Relaxed structures: I4/mmm RbAgO(101) on Pnna BiTaO4(010)

1 cell of RbAgO(101) on 2 of BiTaO4(010), with [11-1] along [101]; the film is strained by −0.4% and −2.1% in the plane and +1.4% along its normal. The learned potential PET-MAD placed the film on the substrate, for up to three pairs of terminations. DFT then relaxed up to 6 Å on each side of the interface, with the rest of the substrate held and the rest of the film rigid, and the same atoms of each slab alone.

The interface (16 Ag, 16 Bi, 80 O, 16 Rb and 16 Ta atoms), relaxed in r2SCAN+rVV10:
144
Lattice="4.963 5.6338 0 -4.963 5.6338 0 0 0 57.6" pbc="T T F"
Bi -1.386 4.12 7.046
Bi 3.577 4.12 7.046
O -0.611 2.3 7.631
O -0.611 7.934 7.631
O 0.301 4.998 7.772
O 0.301 10.632 7.772
O -2.386 3.676 8.855
O 2.577 3.676 8.855
O -2.518 6.33 8.879
O 2.445 6.33 8.879
Ta -1.252 1.939 9.431
Ta -1.252 7.573 9.431
Ta -3.829 4.866 9.515
Ta 1.134 4.866 9.515
O 0.056 3.455 10.146
O 0.056 9.089 10.146
O -0.023 0.692 10.194
O -0.023 6.326 10.194
O -2.091 7.977 11.198
O 2.872 7.977 11.198
O -2.942 5.131 11.299
O 2.021 5.131 11.299
Bi -1.36 4.225 12.395
Bi 3.603 4.225 12.395
Bi -3.603 7.042 12.395
Bi 1.36 7.042 12.395
O 2.043 3.309 13.539
O -2.043 6.126 13.539
O 2.92 6.126 13.539
O 2.043 8.943 13.539
O 0.035 2.023 14.689
O -0.035 4.84 14.689
O 0.035 7.657 14.689
O -0.035 10.474 14.689
Ta 1.241 3.582 15.334
Ta -1.241 6.398 15.334
Ta 3.722 6.398 15.334
Ta 1.241 9.215 15.334
O -2.446 4.84 15.979
O 2.517 4.84 15.979
O -2.517 7.657 15.979
O 2.446 7.657 15.979
O 0.438 3.309 17.13
O -0.438 6.126 17.13
O 4.525 6.126 17.13
O 0.438 8.943 17.13
Bi 1.121 1.409 18.273
Bi -1.121 4.225 18.273
Bi 1.121 7.042 18.273
Bi -1.121 9.859 18.273
O -0.438 2.325 19.416
O -4.525 5.142 19.416
O 0.438 5.142 19.416
O -0.438 7.959 19.416
O -2.446 3.611 20.567
O 2.517 3.611 20.567
O -2.517 6.427 20.567
O 2.446 6.427 20.567
Ta -1.241 2.052 21.212
Ta -3.722 4.869 21.212
Ta 1.241 4.869 21.212
Ta -1.241 7.686 21.212
O 0.035 0.793 21.857
O -0.035 3.611 21.857
O 0.035 6.427 21.857
O -0.035 9.244 21.857
O -2.043 2.325 23.008
O -2.92 5.142 23.008
O 2.043 5.142 23.008
O -2.043 7.959 23.008
Bi -1.36 4.225 24.151
Bi 3.603 4.225 24.151
Bi -3.603 7.042 24.151
Bi 1.36 7.042 24.151
O -2.894 3.299 25.347
O 2.013 3.339 25.297
O -2.01 6.149 25.257
O 2.95 6.119 25.283
O 0.174 1.821 26.513
O -0.216 4.631 26.461
O 0.195 7.466 26.474
O -0.242 10.197 26.538
Ta 1.202 3.551 27.122
Ta 3.825 6.233 27.051
Ta -1.222 6.343 27.094
Ta 1.261 9.136 27.172
O -2.321 7.782 27.635
O -2.666 4.986 27.684
O 2.602 7.639 27.706
O 2.206 5.056 27.788
O 0.595 3.136 28.904
O 4.356 6.015 28.933
O -0.435 6.094 28.873
O 0.759 8.701 28.998
Bi 1.48 6.697 29.374
Bi -3.841 6.876 29.662
Rb -1.55 9.301 30.236
Rb -1.521 3.979 30.393
O 0.293 1.919 31.509
Ag 3.751 6.287 32.217
Ag -3.283 6.243 32.491
O 2.422 4.88 32.734
O -1.911 4.877 32.996
Ag -1.186 9.244 33.602
Ag 1.641 9.204 33.657
Rb 0.298 3.619 33.778
O 0.199 8.026 34.457
Rb 2.116 6.279 35.397
Rb -1.588 6.266 35.476
O 0.274 4.489 36.489
Rb 0.281 9.268 36.996
Ag -1.191 3.277 37.228
Ag 1.741 3.26 37.212
O -1.762 7.658 37.941
O 2.321 7.681 37.974
Ag -3.214 6.424 38.682
Ag 3.78 6.438 38.698
Rb 0.278 6.064 38.916
O 0.284 10.845 39.421
Rb -2.837 3.447 40.489
Rb -1.567 9.065 40.47
O 0.274 7.299 41.535
Rb 0.281 0.811 42.042
Ag -1.191 6.087 42.275
Ag 1.741 6.071 42.258
O 3.201 4.835 42.987
O -2.642 4.857 43.02
Ag -1.183 3.615 43.745
Ag 1.749 3.6 43.729
Rb 0.278 8.874 43.962
O 0.284 2.387 44.467
Rb -2.807 6.235 45.491
Rb 3.393 6.261 45.534
O 0.29 10.091 46.58
Rb 0.333 3.684 47.091
Ag -1.214 8.871 47.28
Ag 1.768 8.893 47.358
O -2.695 7.623 47.945
O -1.724 2.068 48.182
Ag -1.229 6.451 48.74
Rb -4.662 5.971 48.857
Ag 1.74 6.446 48.867
O 0.23 5.242 49.462
Rb -1.202 3.438 50.518

The strained slab of I4/mmm RbAgO(101) alone (16 Ag, 16 O and 16 Rb atoms), relaxed in r2SCAN+rVV10:
48
Lattice="4.963 5.6338 0 -4.963 5.6338 0 0 0 33.6" pbc="T T F"
Rb 1.71 3.445 6.816
O 0.258 1.627 7.789
Ag 3.729 6.054 8.415
Rb 0.201 6.516 8.432
Ag -3.247 6.057 8.524
O 2.232 4.814 9.111
O -1.785 4.886 9.329
Ag -1.265 9.25 9.921
Ag 1.7 9.276 10.003
Rb 0.16 3.177 10.197
O 0.205 8.049 10.699
Rb 2.079 6.238 11.745
Rb -1.654 6.264 11.786
O 0.216 4.476 12.809
Rb 0.222 9.255 13.316
Ag 1.682 3.247 13.531
Ag -1.25 3.264 13.548
O -1.821 7.645 14.261
O 2.262 7.668 14.294
Ag -3.273 6.411 15.002
Ag 3.721 6.425 15.018
Rb 0.219 6.051 15.236
O 0.225 10.832 15.741
Rb -2.895 3.433 16.809
Rb -1.626 9.051 16.79
O 0.216 7.286 17.855
Rb 0.222 0.797 18.362
Ag -1.25 6.074 18.595
Ag 1.682 6.057 18.578
O -2.701 4.844 19.34
O 3.142 4.822 19.307
Ag 1.69 3.587 20.049
Ag -1.242 3.602 20.065
Rb 0.219 8.861 20.282
O 0.225 2.374 20.787
Rb -2.866 6.222 21.811
Rb 3.335 6.247 21.854
O 0.232 10.078 22.9
Rb 0.274 3.671 23.411
Ag -1.273 8.858 23.6
Ag 1.71 8.88 23.678
O -2.753 7.61 24.265
O -1.783 2.055 24.502
Ag -1.287 6.438 25.06
Rb 0.242 0.324 25.177
Ag 1.681 6.433 25.187
O 0.171 5.229 25.782
Rb -1.261 3.425 26.838
